Relaxed structures from a DFT study of an O vacancy holding one H in amorphous Ga2O3

They can include metastable forms and reference structures, such as a clean host or a free molecule. Learned potentials proposed many of the starting structures, and made any amorphous part.

A periodic cell (Ga72HO107, charge -1), relaxed in HSE06:
180
Lattice="12.8758 0 0 0 12.8758 0 0 0 12.8758" pbc="T T T"
O 0.014 3.142 0.068
Ga 1.108 7.679 0.052
O 1.683 0.819 0.181
O 2.954 3.478 0.162
O 2.571 8.896 0.168
Ga 11.076 9.45 0.188
O 7.81 6.239 0.366
O 1.217 11.079 0.376
Ga 11.318 2.237 0.747
Ga 1.513 2.498 0.886
O 2.516 6.522 0.888
Ga 3.836 7.833 0.874
O 12.67 8.728 0.874
O 11.993 0.477 1.041
Ga 4.696 3.155 0.961
O 8.284 12.113 0.985
O 10.746 4.42 1.132
O 4.624 1.27 1.175
Ga 6.667 7.451 1.244
Ga 6.946 10.823 1.198
O 6.306 4.094 1.281
Ga 12.208 5.48 1.414
O 7.586 9.076 1.396
O 9.514 2.109 1.484
O 10.442 9.403 1.935
Ga 1.307 10.559 2.135
Ga 8.816 0.543 2.179
O 4.819 8.629 2.206
O 5.582 11.467 2.226
Ga 2.609 5.261 2.27
O 0.763 4.876 2.423
O 3.812 3.824 2.536
O 11.422 6.748 2.527
Ga 5.469 0.41 2.611
O 11.722 2.402 2.649
Ga 11.988 8.495 2.68
O 2.85 11.19 2.726
O 7.152 1.173 2.826
O 1.544 2.393 2.752
Ga 6.991 4.757 2.837
O 6.266 6.465 2.762
Ga 8.86 9.255 2.841
Ga 11.961 0.247 2.893
O 8.821 4.761 3.035
Ga 9.987 3.236 3.052
O 0.992 8.874 3.068
Ga 4.311 10.31 3.192
O 12.842 11.426 3.168
O 10.155 12.811 3.315
O 3.269 6.415 3.548
Ga 0.092 3.438 3.551
O 8.859 7.559 3.622
O 8.058 10.694 3.577
Ga 10.091 6.041 3.663
Ga 3.14 2.522 3.816
Ga 4.944 7.352 3.851
O 4.38 1.047 3.96
O 11.168 4.435 4.061
O 6.487 3.694 4.282
O 9.238 2.167 4.449
O 11.453 9.139 4.414
O 3.782 8.855 4.509
O 12.234 0.894 4.648
Ga 7.392 2.043 4.564
Ga 1.992 8.383 4.567
O 6.265 8.435 4.727
Ga 12.646 10.507 4.807
O 4.697 11.23 4.88
Ga 10.362 0.702 5.111
Ga 7.755 7.461 5.149
O 2.247 1.445 5.201
O 3.063 3.871 5.196
Ga 7.806 11.474 5.186
O 6.922 0.313 5.267
O 0.379 3.863 5.328
Ga 3.222 5.693 5.42
O 5.104 6.087 5.389
O 10.733 6.505 5.387
Ga 3.623 12.808 5.361
O 1.701 6.887 5.555
O 1.172 9.634 5.682
Ga 10.622 8.274 5.837
Ga 5.254 9.683 5.778
Ga 0.612 0.28 5.945
Ga 11.831 4.992 5.88
O 7.877 5.735 5.89
Ga 6.305 4.615 5.966
O 9.339 12.138 5.974
O 12.095 11.687 6.09
O 2.115 12.009 6.118
O 8.825 8.591 6.151
Ga 1.728 2.942 6.262
O 6.874 10.491 6.478
O 6.911 2.694 6.569
Ga 6.302 0.871 6.903
O 10.395 1.366 6.911
O 4.539 0.446 7.044
O 0.522 1.623 7.181
O 12.681 6.114 7.235
O 4.657 8.706 7.216
Ga 1.903 10.409 7.241
O 3.264 6.165 7.336
O 11.327 9.133 7.289
O 11.035 4.184 7.437
Ga 1.465 6.961 7.487
Ga 5.061 6.874 7.598
Ga 7.607 9.178 7.613
Ga 9.32 0.054 7.676
O 5.553 5.037 7.659
O 6.998 7.403 7.738
Ga 8.32 6.048 7.76
Ga 11.678 10.917 7.788
O 2.218 3.399 7.971
O 7.658 0.669 8.113
Ga 11.04 2.502 8.18
O 3.484 10.8 8.247
O 0.563 11.298 8.205
O 1.458 8.676 8.27
Ga 7.808 2.715 8.354
O 9.969 6.678 8.367
O 7.887 4.536 8.64
Ga 11.554 5.618 8.608
Ga 3.867 12.581 8.628
O 10.475 11.995 8.731
Ga 1.266 2.079 8.902
Ga 2.432 5.085 8.943
Ga 10.604 8.467 8.901
O 8.951 9.254 8.894
Ga 4.61 9.368 9.017
O 2.244 0.431 9.225
O 9.419 2.295 9.235
O 6.45 9.934 9.155
O 12.317 2.263 9.448
O 6.188 2.625 9.364
Ga 5.766 4.439 9.393
O 4.799 7.487 9.488
O 12.005 7.461 9.729
O 11.673 9.972 9.708
Ga 0.458 9.003 9.829
Ga 1.021 12.045 9.791
O 5.24 12.625 9.88
O 3.927 4.418 9.96
O 12.049 4.935 10.283
Ga 7.853 9.708 10.332
O 1.541 3.007 10.576
O 1.501 10.442 10.574
Ga 10.791 11.644 10.664
Ga 5.75 1.566 10.826
O 4.211 9.797 10.813
O 6.386 5.47 10.852
O 12.591 12.67 10.866
Ga 12.581 3.278 11.023
Ga 5.813 7.213 10.965
Ga 9.13 1.925 11.052
O 7.483 8.09 11.147
O 9.026 10.831 11.086
O 3.905 1.456 11.226
Ga 3.283 3.231 11.211
H 0.982 8.055 11.245
Ga 5.187 11.299 11.159
Ga 11.585 6.524 11.285
O 7.399 0.954 11.374
O 9.862 5.784 11.405
O 9.86 0.285 11.471
O 10.761 2.785 11.8
O 8.306 3.475 11.942
O 5.431 3.191 12.02
Ga 8.814 7.169 12.028
O 10.391 8.122 12.016
Ga 2.612 10.392 12.02
Ga 8.266 12.28 11.981
O 6.671 11.034 12.183
Ga 9.828 4.296 12.442
Ga 6.806 4.435 12.368
O 11.395 11.053 12.382
O 3.855 11.715 12.418
O 12.752 6.245 12.701
Ga 12.856 12.301 12.681
Ga 3.433 0.549 12.782
O 5.316 7.366 12.773

A periodic cell (Ga72HO107, charge +1), relaxed in r2SCAN:
180
Lattice="12.8758 0 0 0 12.8758 0 0 0 12.8758" pbc="T T T"
O 0.069 3.074 0.021
O 2.433 8.858 0.142
O 1.812 0.893 0.218
O 3.023 3.457 0.167
Ga 10.812 9.336 0.221
O 1.107 11.096 0.237
O 7.767 6.194 0.368
Ga 11.336 2.269 0.749
O 2.793 6.263 0.756
Ga 3.744 7.768 0.787
O 12.53 8.846 0.838
Ga 1.569 2.601 0.934
O 11.998 0.476 1.004
Ga 4.768 3.132 0.97
O 8.316 12.076 0.969
O 10.844 4.436 1.077
O 4.709 1.245 1.162
Ga 6.596 7.445 1.211
Ga 6.954 10.797 1.169
O 6.368 4.045 1.326
Ga 12.296 5.558 1.352
O 7.555 9.043 1.391
O 9.529 2.118 1.478
O 10.328 9.403 1.97
Ga 1.23 10.517 2.014
Ga 8.841 0.527 2.15
O 4.762 8.591 2.141
Ga 2.721 5.208 2.19
O 5.569 11.446 2.169
O 0.824 4.851 2.347
O 11.439 6.749 2.506
O 2.806 11.147 2.548
Ga 5.51 0.374 2.615
O 11.745 2.389 2.645
O 3.875 3.751 2.56
Ga 11.94 8.514 2.655
O 7.185 1.152 2.81
O 1.56 2.38 2.77
O 6.262 6.458 2.777
Ga 11.985 0.256 2.88
Ga 7.021 4.761 2.861
Ga 8.762 9.211 2.882
O 8.855 4.745 3.039
O 0.941 8.874 3.018
Ga 9.999 3.205 3.075
Ga 4.269 10.312 3.094
O 12.835 11.418 3.131
O 10.175 12.8 3.296
Ga 0.106 3.473 3.516
O 3.317 6.35 3.538
O 8.854 7.511 3.646
O 7.984 10.684 3.568
Ga 10.134 6.023 3.655
Ga 3.189 2.485 3.807
Ga 4.899 7.396 3.762
O 4.42 1.019 3.954
O 11.204 4.413 4.063
O 6.454 3.679 4.28
O 3.744 8.875 4.448
O 11.409 9.139 4.394
Ga 7.386 2.026 4.534
O 9.238 2.157 4.47
Ga 1.959 8.456 4.499
O 12.245 0.89 4.653
O 6.213 8.397 4.711
Ga 12.611 10.504 4.775
O 4.668 11.227 4.807
Ga 10.365 0.668 5.099
Ga 7.697 7.408 5.123
O 2.271 1.405 5.156
Ga 7.768 11.465 5.177
O 6.907 0.311 5.256
O 3.134 3.845 5.251
O 0.445 3.902 5.299
Ga 3.15 5.68 5.314
Ga 3.618 12.786 5.342
O 10.782 6.488 5.398
O 1.712 6.924 5.477
O 5.003 6.109 5.588
O 1.111 9.592 5.708
Ga 5.205 9.689 5.733
Ga 10.572 8.268 5.813
Ga 11.853 4.96 5.882
O 7.774 5.678 5.885
Ga 0.578 0.221 5.962
Ga 6.223 4.532 5.981
O 9.323 12.098 5.953
O 12.053 11.667 6.072
O 2.103 11.972 6.086
Ga 1.716 2.864 6.188
O 8.767 8.525 6.153
O 6.82 10.474 6.461
O 6.858 2.699 6.586
Ga 6.287 0.844 6.896
O 10.399 1.337 6.903
O 4.525 0.429 7.035
O 0.531 1.63 7.158
O 4.561 8.694 7.161
O 12.808 5.985 7.313
Ga 1.356 7.129 7.309
O 11.318 9.098 7.264
Ga 1.884 10.407 7.255
O 11.03 4.171 7.422
O 2.997 6.15 7.494
Ga 5.047 6.9 7.51
Ga 9.326 0.009 7.649
Ga 7.567 9.166 7.604
Ga 8.308 6.056 7.705
O 6.936 7.363 7.725
O 5.269 4.898 7.76
Ga 11.693 10.871 7.788
O 2.38 3.212 7.885
O 7.671 0.66 8.09
Ga 11.055 2.478 8.164
O 3.482 10.787 8.237
O 0.556 11.376 8.159
Ga 7.824 2.659 8.333
Ga 3.419 4.594 8.344
O 9.936 6.655 8.289
O 1.404 8.664 8.319
O 7.762 4.543 8.565
Ga 11.524 5.612 8.611
Ga 3.889 12.565 8.634
O 10.491 11.981 8.72
Ga 1.281 2.03 8.9
Ga 10.587 8.462 8.884
O 8.937 9.262 8.864
Ga 4.575 9.345 8.99
O 6.431 9.904 9.133
O 2.27 0.428 9.225
O 9.434 2.342 9.233
O 12.333 2.212 9.434
O 6.238 2.602 9.384
O 4.749 7.445 9.419
Ga 6.007 4.442 9.49
O 11.917 7.372 9.662
O 11.699 9.962 9.691
Ga 1.045 12.031 9.775
O 5.274 12.604 9.869
O 4.06 4.397 10.021
Ga 0.469 8.917 10.027
O 12.092 4.901 10.264
Ga 7.856 9.707 10.329
O 1.575 3 10.526
O 1.61 10.463 10.495
Ga 10.816 11.624 10.618
O 4.25 9.731 10.821
Ga 5.799 1.571 10.859
O 6.472 5.527 10.901
Ga 5.758 7.246 10.922
O 12.646 12.658 10.915
Ga 9.162 1.901 11.049
Ga 12.605 3.253 10.997
O 7.453 8.074 11.078
O 9.091 10.758 11.127
Ga 5.22 11.26 11.124
O 3.945 1.455 11.211
Ga 3.286 3.225 11.218
O 9.816 5.707 11.309
Ga 11.532 6.473 11.253
O 9.906 0.239 11.441
O 7.448 0.924 11.366
O 10.787 2.755 11.784
O 8.321 3.453 11.94
Ga 8.716 7.06 11.932
O 5.495 3.196 12.029
O 10.277 8.045 11.968
Ga 2.665 10.352 11.973
Ga 8.302 12.244 11.965
O 6.714 10.993 12.136
O 11.413 10.879 12.331
Ga 9.851 4.271 12.435
Ga 6.859 4.457 12.434
Ga 0.783 8.063 12.408
H 12.378 10.701 12.392
O 3.885 11.684 12.403
O 12.767 6.354 12.633
O 5.305 7.465 12.706
Ga 0.331 12.716 12.684
Ga 3.558 0.534 12.774

A periodic cell (Ga72HO107, charge +1), relaxed in HSE06:
180
Lattice="12.8758 0 0 0 12.8758 0 0 0 12.8758" pbc="T T T"
O 0.074 3.06 0.014
O 2.436 8.835 0.108
O 1.812 0.882 0.224
O 3.025 3.436 0.161
Ga 10.822 9.33 0.233
O 1.096 11.085 0.244
O 7.769 6.202 0.36
Ga 11.347 2.273 0.759
O 2.844 6.239 0.761
Ga 3.751 7.765 0.771
Ga 1.571 2.59 0.931
O 12.533 8.848 0.852
O 12.008 0.48 1.016
Ga 4.769 3.127 0.965
O 8.306 12.087 0.967
O 10.863 4.437 1.067
O 4.708 1.242 1.163
Ga 6.606 7.447 1.2
Ga 6.948 10.805 1.169
O 6.358 4.06 1.325
Ga 12.302 5.566 1.352
O 7.545 9.051 1.401
O 9.54 2.124 1.486
O 10.327 9.39 1.975
Ga 1.22 10.52 2.023
Ga 8.836 0.538 2.141
O 4.746 8.596 2.133
Ga 2.732 5.206 2.2
O 5.574 11.448 2.184
O 0.83 4.864 2.346
O 11.444 6.749 2.508
O 2.802 11.138 2.538
Ga 5.506 0.376 2.617
O 3.869 3.738 2.552
O 11.748 2.396 2.653
Ga 11.941 8.511 2.665
O 7.182 1.152 2.81
O 1.56 2.397 2.767
O 6.267 6.466 2.765
Ga 11.971 0.243 2.885
Ga 7.024 4.767 2.856
Ga 8.759 9.209 2.883
O 8.86 4.749 3.032
O 0.938 8.879 3.031
Ga 10.005 3.21 3.079
Ga 4.263 10.318 3.096
O 12.829 11.412 3.142
O 10.163 12.815 3.292
Ga 0.11 3.486 3.509
O 3.34 6.341 3.545
O 7.994 10.675 3.582
Ga 10.136 6.025 3.652
Ga 4.898 7.412 3.732
O 8.854 7.512 3.652
Ga 3.184 2.483 3.807
O 4.411 1.013 3.951
O 11.202 4.42 4.062
O 6.474 3.688 4.282
O 3.745 8.876 4.438
O 11.414 9.135 4.4
Ga 7.387 2.03 4.524
O 9.236 2.164 4.469
Ga 1.963 8.461 4.507
O 12.232 0.867 4.654
O 6.203 8.378 4.716
Ga 12.611 10.498 4.783
O 4.653 11.219 4.814
Ga 10.357 0.682 5.098
Ga 7.695 7.403 5.125
O 2.275 1.41 5.153
O 3.115 3.852 5.239
Ga 7.772 11.472 5.179
O 6.909 0.321 5.257
O 0.431 3.894 5.296
Ga 3.169 5.682 5.317
Ga 3.614 12.788 5.348
O 10.787 6.488 5.392
O 1.743 6.932 5.488
O 5.01 6.088 5.615
O 1.123 9.601 5.708
Ga 5.208 9.682 5.729
Ga 10.569 8.263 5.809
Ga 11.852 4.96 5.883
O 7.774 5.68 5.893
Ga 0.568 0.217 5.966
Ga 6.23 4.535 5.988
O 9.32 12.12 5.95
O 12.062 11.655 6.083
O 2.095 11.981 6.087
Ga 1.712 2.865 6.181
O 8.767 8.513 6.152
O 6.828 10.461 6.446
O 6.845 2.709 6.592
Ga 6.284 0.859 6.89
O 10.402 1.344 6.908
O 4.53 0.423 7.036
O 0.542 1.627 7.151
O 4.576 8.693 7.163
O 12.808 5.992 7.308
Ga 1.366 7.123 7.316
O 11.308 9.099 7.257
Ga 1.879 10.416 7.257
O 11.042 4.175 7.426
O 2.999 6.151 7.517
Ga 5.051 6.898 7.517
Ga 9.329 0.02 7.647
Ga 7.567 9.158 7.596
Ga 8.307 6.054 7.71
O 6.94 7.359 7.721
O 5.264 4.898 7.78
Ga 11.69 10.867 7.794
O 2.37 3.223 7.879
O 7.673 0.674 8.074
Ga 11.042 2.488 8.171
O 3.48 10.785 8.229
O 0.552 11.37 8.169
Ga 7.814 2.663 8.339
O 9.937 6.645 8.286
O 1.392 8.662 8.316
Ga 3.418 4.592 8.351
O 7.753 4.544 8.566
Ga 11.532 5.616 8.609
Ga 3.885 12.561 8.632
O 10.48 11.974 8.715
Ga 1.28 2.03 8.889
Ga 10.588 8.453 8.869
O 8.938 9.245 8.854
Ga 4.586 9.349 8.986
O 6.44 9.9 9.124
O 2.265 0.425 9.222
O 9.424 2.348 9.236
O 12.333 2.217 9.424
O 6.237 2.604 9.391
O 4.767 7.454 9.423
Ga 5.998 4.439 9.497
O 11.908 7.368 9.661
O 11.691 9.959 9.68
Ga 1.04 12.034 9.778
O 5.259 12.602 9.873
O 4.051 4.379 10.027
Ga 0.462 8.929 10.016
O 12.093 4.9 10.264
Ga 7.863 9.694 10.31
O 1.569 2.992 10.517
O 1.605 10.468 10.497
Ga 10.798 11.624 10.613
O 4.247 9.747 10.807
Ga 5.801 1.58 10.866
O 6.458 5.515 10.911
Ga 5.772 7.241 10.923
O 12.646 12.646 10.925
Ga 12.604 3.248 10.991
Ga 9.163 1.901 11.051
O 7.468 8.066 11.069
O 9.067 10.772 11.105
Ga 5.213 11.266 11.131
O 3.95 1.455 11.221
Ga 3.27 3.212 11.215
O 9.831 5.71 11.325
Ga 11.542 6.472 11.252
O 9.894 0.235 11.436
O 7.448 0.929 11.363
O 10.792 2.748 11.787
Ga 8.728 7.06 11.934
O 5.513 3.182 12.039
O 8.334 3.454 11.95
O 10.28 8.043 11.985
Ga 2.662 10.347 11.967
Ga 8.288 12.247 11.962
O 6.699 11.012 12.149
O 11.399 10.866 12.319
Ga 9.867 4.265 12.432
Ga 6.866 4.447 12.436
Ga 0.768 8.079 12.399
H 12.362 10.702 12.375
O 3.871 11.683 12.399
O 12.769 6.367 12.636
O 5.319 7.49 12.699
Ga 0.331 12.707 12.692
Ga 3.556 0.533 12.777

A periodic cell (Ga72HO107, charge +1), relaxed in r2SCAN:
180
Lattice="12.8758 0 0 0 12.8758 0 0 0 12.8758" pbc="T T T"
Ga 3.446 0.424 0.035
O 0.017 3.076 0.042
O 1.68 0.745 0.193
Ga 11.035 9.568 0.182
O 2.91 3.319 0.272
O 7.843 6.225 0.307
O 1.266 11.042 0.281
Ga 11.317 2.238 0.749
Ga 3.818 7.73 0.713
O 3.055 6.133 0.787
O 12.697 8.968 0.945
O 8.279 12.117 0.928
Ga 1.437 2.392 0.966
Ga 4.722 3.11 0.954
O 12.016 0.469 1.054
O 10.859 4.502 1.064
Ga 6.932 10.819 1.113
O 4.666 1.226 1.192
Ga 6.705 7.455 1.157
O 6.291 4.124 1.293
Ga 12.343 5.569 1.328
O 7.602 9.082 1.306
O 9.507 2.136 1.439
O 10.445 9.474 1.92
Ga 1.23 10.392 2.024
Ga 8.816 0.553 2.115
O 4.729 8.657 2.087
Ga 2.749 5.141 2.219
O 5.573 11.442 2.171
O 0.851 4.902 2.388
O 11.466 6.761 2.47
Ga 5.505 0.367 2.62
O 11.7 2.44 2.637
O 3.894 3.7 2.609
O 2.75 11.132 2.621
O 6.293 6.511 2.725
Ga 11.972 8.505 2.68
O 7.158 1.187 2.772
O 1.51 2.359 2.808
Ga 7.028 4.784 2.82
Ga 8.862 9.282 2.75
Ga 11.944 0.125 2.88
O 8.863 4.781 2.934
Ga 9.981 3.232 3.046
Ga 4.251 10.344 3.096
O 12.829 11.31 3.134
O 0.996 8.737 3.161
O 10.115 12.779 3.274
Ga 0.077 3.494 3.499
O 8.895 7.579 3.497
O 7.978 10.637 3.521
Ga 10.126 6.056 3.593
O 3.402 6.314 3.607
Ga 4.903 7.498 3.6
Ga 3.156 2.414 3.807
O 4.391 0.966 3.962
O 11.162 4.451 4.056
O 6.57 3.716 4.263
O 9.216 2.165 4.432
O 3.759 8.865 4.443
O 11.411 9.142 4.39
Ga 7.365 1.989 4.514
O 12.19 0.837 4.615
Ga 2.036 8.296 4.64
O 6.165 8.337 4.718
Ga 12.694 10.414 4.798
O 4.661 11.192 4.82
Ga 7.76 7.51 4.961
Ga 10.316 0.68 5.069
Ga 7.799 11.396 5.132
O 6.915 0.208 5.165
O 2.23 1.364 5.177
O 3.113 3.757 5.254
O 0.399 3.922 5.282
Ga 3.435 5.529 5.292
O 10.763 6.54 5.341
Ga 3.572 12.725 5.322
O 7.974 5.816 5.671
Ga 5.173 9.639 5.742
Ga 11.797 4.996 5.835
Ga 10.587 8.302 5.812
O 1.106 9.418 5.804
Ga 0.553 0.185 5.91
O 5.186 5.87 5.86
O 2.216 6.869 5.907
O 9.324 12.075 5.939
Ga 6.57 4.501 6
O 12.083 11.604 6.048
O 2.039 11.873 5.982
O 8.775 8.595 6.085
Ga 1.653 2.871 6.172
O 6.806 10.446 6.426
O 6.753 2.522 6.459
Ga 6.265 0.679 6.804
O 10.275 1.379 6.878
O 4.49 0.373 6.987
O 0.49 1.595 7.092
O 12.717 6.102 7.214
O 4.6 8.599 7.191
O 11.333 9.111 7.27
Ga 1.844 10.427 7.286
O 10.967 4.25 7.384
Ga 8.41 6.076 7.524
Ga 1.215 7.259 7.458
Ga 5.254 6.868 7.629
Ga 7.606 9.179 7.572
Ga 9.272 12.871 7.628
O 7.424 4.534 7.829
O 7.049 7.355 7.772
Ga 11.69 10.908 7.794
O 2.046 3.428 7.912
O 7.601 0.632 8.078
Ga 10.835 2.571 8.13
O 4.722 5.125 8.195
O 3.506 10.797 8.162
O 0.546 11.469 8.162
Ga 7.603 2.667 8.252
O 9.928 6.659 8.314
O 1.348 8.831 8.385
Ga 11.536 5.646 8.597
Ga 3.856 12.58 8.61
Ga 2.97 4.709 8.735
O 10.474 12.023 8.695
Ga 1.088 2.024 8.827
O 8.968 9.31 8.825
O 2.188 6.364 8.859
Ga 10.606 8.495 8.894
Ga 4.604 9.401 8.971
O 2.261 0.509 9.149
O 6.459 9.902 9.09
O 9.217 2.566 9.197
O 12.142 2.259 9.341
H 2.853 6.947 9.281
O 6.092 2.672 9.386
O 4.755 7.517 9.488
O 11.941 7.395 9.637
Ga 5.494 4.374 9.741
O 11.677 10.013 9.688
Ga 1.042 12.135 9.782
O 5.236 12.646 9.849
Ga 0.439 9.077 10.092
O 12.124 4.914 10.239
O 3.71 4.273 10.337
Ga 7.879 9.755 10.293
O 1.372 2.821 10.528
O 1.636 10.582 10.504
Ga 10.816 11.712 10.622
O 6.408 5.497 10.848
O 4.241 9.816 10.768
Ga 5.709 1.565 10.881
Ga 5.883 7.287 10.906
O 12.609 12.769 10.85
Ga 9.063 1.996 11.011
Ga 12.458 3.199 10.981
O 7.574 8.088 11.04
O 9.083 10.84 11.063
Ga 5.205 11.322 11.132
Ga 11.632 6.499 11.242
O 7.383 0.973 11.344
O 3.883 1.347 11.329
O 9.896 5.801 11.338
O 9.839 0.353 11.357
Ga 2.981 2.963 11.354
O 10.729 2.801 11.769
O 8.32 3.537 11.935
Ga 8.29 12.302 11.922
O 5.499 3.175 12.023
Ga 8.877 7.2 11.995
O 10.443 8.158 12.043
Ga 2.684 10.374 11.992
O 6.724 11.007 12.083
O 11.418 11.141 12.343
Ga 9.851 4.346 12.45
Ga 6.836 4.478 12.418
Ga 0.774 8.164 12.395
O 3.962 11.627 12.51
O 12.857 6.422 12.639
O 5.411 7.539 12.672
Ga 0.055 12.34 12.661
O 2.51 8.748 12.872

A periodic cell (Ga72HO107, charge +1), relaxed in HSE06:
180
Lattice="12.8758 0 0 0 12.8758 0 0 0 12.8758" pbc="T T T"
Ga 3.45 0.429 0.036
O 0.019 3.056 0.037
O 1.687 0.739 0.204
Ga 11.04 9.56 0.185
O 2.909 3.305 0.27
O 7.847 6.238 0.305
O 1.252 11.036 0.285
Ga 3.818 7.735 0.704
Ga 11.325 2.242 0.762
O 3.067 6.138 0.797
Ga 4.722 3.112 0.945
O 12.695 8.962 0.946
O 8.271 12.132 0.93
Ga 1.436 2.383 0.97
O 12.023 0.468 1.067
O 10.875 4.504 1.052
Ga 6.928 10.832 1.117
O 4.675 1.229 1.186
Ga 6.711 7.464 1.15
O 6.291 4.125 1.294
Ga 12.346 5.576 1.33
O 7.591 9.095 1.317
O 9.518 2.141 1.45
O 10.448 9.466 1.92
Ga 1.226 10.395 2.031
Ga 8.811 0.564 2.114
O 4.715 8.664 2.082
Ga 2.755 5.142 2.221
O 5.575 11.449 2.184
O 0.855 4.91 2.385
O 11.473 6.761 2.476
Ga 5.503 0.374 2.621
O 11.704 2.455 2.644
O 3.888 3.693 2.597
O 2.748 11.123 2.617
O 6.299 6.517 2.712
Ga 11.974 8.504 2.682
Ga 8.865 9.285 2.745
O 7.156 1.187 2.783
O 1.512 2.376 2.809
Ga 7.036 4.79 2.815
Ga 11.932 0.104 2.883
O 8.871 4.785 2.93
Ga 9.987 3.236 3.055
Ga 4.248 10.349 3.101
O 12.824 11.301 3.142
O 0.995 8.741 3.162
O 10.106 12.79 3.272
Ga 0.082 3.507 3.496
O 8.901 7.586 3.497
O 7.991 10.631 3.534
Ga 10.13 6.059 3.595
O 3.429 6.304 3.606
Ga 4.903 7.504 3.58
Ga 3.154 2.418 3.807
O 4.378 0.961 3.955
O 11.161 4.457 4.06
O 6.589 3.726 4.264
O 9.216 2.166 4.432
O 3.76 8.861 4.436
O 11.419 9.136 4.392
Ga 7.366 1.992 4.519
O 12.181 0.816 4.612
Ga 2.037 8.311 4.639
O 6.155 8.32 4.716
Ga 12.688 10.412 4.806
O 4.646 11.181 4.829
Ga 7.76 7.519 4.951
Ga 10.311 0.687 5.069
Ga 7.8 11.401 5.135
O 6.913 0.209 5.168
O 2.235 1.372 5.176
O 3.097 3.771 5.24
O 0.391 3.917 5.283
Ga 3.441 5.537 5.29
O 10.766 6.54 5.341
Ga 3.569 12.727 5.326
O 7.967 5.832 5.66
Ga 5.175 9.627 5.739
Ga 11.797 4.995 5.837
Ga 10.584 8.3 5.806
O 1.116 9.435 5.797
Ga 0.549 0.187 5.91
O 5.176 5.845 5.903
O 2.209 6.874 5.889
O 9.318 12.094 5.938
Ga 6.579 4.505 5.999
O 2.034 11.886 5.99
O 8.776 8.586 6.083
O 12.09 11.6 6.058
Ga 1.654 2.874 6.168
O 6.814 10.428 6.412
O 6.739 2.521 6.452
Ga 6.26 0.688 6.8
O 10.279 1.383 6.883
O 4.492 0.363 6.99
O 0.502 1.596 7.087
O 12.72 6.101 7.215
O 4.619 8.593 7.196
O 11.324 9.115 7.262
Ga 1.839 10.431 7.287
O 10.978 4.25 7.387
Ga 8.419 6.078 7.505
Ga 1.222 7.252 7.45
Ga 9.273 0.005 7.627
Ga 7.607 9.168 7.566
Ga 5.267 6.859 7.651
O 7.462 4.521 7.787
O 7.058 7.347 7.773
Ga 11.684 10.906 7.798
O 2.066 3.418 7.91
O 7.601 0.645 8.065
Ga 10.826 2.578 8.134
Ga 7.595 2.675 8.25
O 4.747 5.125 8.249
O 3.501 10.792 8.16
O 0.54 11.456 8.17
O 9.934 6.652 8.302
O 1.336 8.823 8.374
Ga 11.54 5.646 8.596
Ga 3.849 12.573 8.608
Ga 2.988 4.699 8.73
O 10.46 12.012 8.691
Ga 1.09 2.022 8.819
O 2.219 6.36 8.829
O 8.97 9.289 8.818
Ga 10.61 8.486 8.88
Ga 4.615 9.405 8.968
O 6.469 9.901 9.082
O 2.252 0.498 9.152
O 9.209 2.561 9.196
O 12.143 2.262 9.33
H 2.874 6.941 9.259
O 6.095 2.685 9.394
O 4.769 7.528 9.496
O 11.932 7.387 9.636
O 11.669 10.005 9.68
Ga 5.469 4.36 9.812
Ga 1.033 12.128 9.784
O 5.22 12.647 9.854
Ga 0.433 9.079 10.08
O 12.118 4.91 10.239
Ga 7.889 9.743 10.275
O 3.679 4.266 10.352
O 1.36 2.804 10.524
O 1.627 10.578 10.507
Ga 10.8 11.711 10.623
O 4.24 9.83 10.756
Ga 5.711 1.567 10.876
O 6.403 5.501 10.875
Ga 5.89 7.29 10.914
O 12.601 12.75 10.855
Ga 9.061 1.996 11.009
Ga 12.453 3.192 10.975
O 7.579 8.091 11.046
O 9.058 10.853 11.048
Ga 5.197 11.327 11.139
Ga 11.637 6.497 11.239
O 7.38 0.98 11.345
O 3.892 1.356 11.338
O 9.905 5.802 11.348
O 9.825 0.35 11.351
Ga 2.958 2.949 11.358
O 10.732 2.792 11.77
O 8.331 3.538 11.944
Ga 8.277 12.307 11.923
O 5.507 3.19 12.013
Ga 8.883 7.198 11.992
O 10.441 8.157 12.049
Ga 2.674 10.374 11.991
O 6.708 11.034 12.101
O 11.399 11.137 12.344
Ga 9.868 4.34 12.443
Ga 6.852 4.479 12.431
Ga 0.77 8.164 12.393
O 3.943 11.631 12.501
O 12.853 6.427 12.639
O 5.415 7.553 12.675
Ga 0.038 12.329 12.665
O 2.51 8.741 12.851
